Relaxed crystal structures

LiH4Cl5 (I-4), relaxed in r2SCAN:
{"group": "I-4", "cell": {"a": 8.821, "c": 4.984}, "sites": [["Li", "2a", 0, 0, 0], ["Cl", "2c", 0, 0.5, 0.25], ["Cl", "8g", 0.2294, 0.0941, 0.1957], ["H", "8g", 0.3315, 0.0511, 0.0108]]}

MgHCl (Pnma), relaxed in r2SCAN:
{"group": "Pbnm", "cell": {"a": 5.85, "b": 10.299, "c": 3.381}, "sites": [["Mg", "4c", 0.0568, 0.8811, 0.25], ["H", "4c", 0.101, 0.0676, 0.25], ["Cl", "4c", 0.6386, 0.1691, 0.25]]}

RbH4Cl5 (I-4), relaxed in r2SCAN:
{"group": "I-4", "cell": {"a": 8.016, "c": 7.325}, "sites": [["Rb", "2a", 0, 0, 0], ["Cl", "2c", 0, 0.5, 0.25], ["Cl", "8g", 0.329, 0.2648, 0.1452], ["H", "8g", 0.1982, 0.3625, 0.1761]]}

BeHCl (I-4m2), relaxed in r2SCAN:
{"group": "I-4m2", "cell": {"a": 9.539, "c": 4.105}, "sites": [["Be", "8g", 0.1894, 0.1894, 0], ["Cl", "8i", 0.2188, 0, 0.2125], ["H", "8h", 0.2074, 0.7074, 0.25]]}

BeHCl (I212121), relaxed in r2SCAN:
{"group": "I2_12_12_1", "cell": {"a": 4.114, "b": 5.737, "c": 7.689}, "sites": [["Be", "4c", 0, 0.25, 0.1047], ["Cl", "4a", 0.2186, 0, 0.25], ["H", "4b", 0.25, 0.3536, 0]]}

BeHCl (P212121), relaxed in r2SCAN:
{"group": "P2_12_12_1", "cell": {"a": 4.093, "b": 5.574, "c": 7.367}, "sites": [["Be", "4a", -0.0014, 0.2078, 0.1053], ["H", "4a", 0.2531, 0.6501, 0.5231], ["Cl", "4a", 0.1972, 0.8888, 0.1826]]}

Be4H3Cl5 (P2), relaxed in r2SCAN:
{"group": "P2", "cell": {"a": 4.441, "b": 5.568, "c": 8.135, "beta": 91.79}, "sites": [["Be", "2e", 0.211, 0, 0.6219], ["Be", "2e", 0.2383, 0.4946, 0.903], ["H", "1a", 0, 0.6054, 0], ["H", "1b", 0, 0.9021, 0.5], ["H", "1c", 0.5, 0.4129, 0], ["Cl", "1d", 0.5, 0.2053, 0.5], ["Cl", "2e", 0.0226, 0.2085, 0.7943], ["Cl", "2e", 0.4261, 0.7213, 0.737]]}
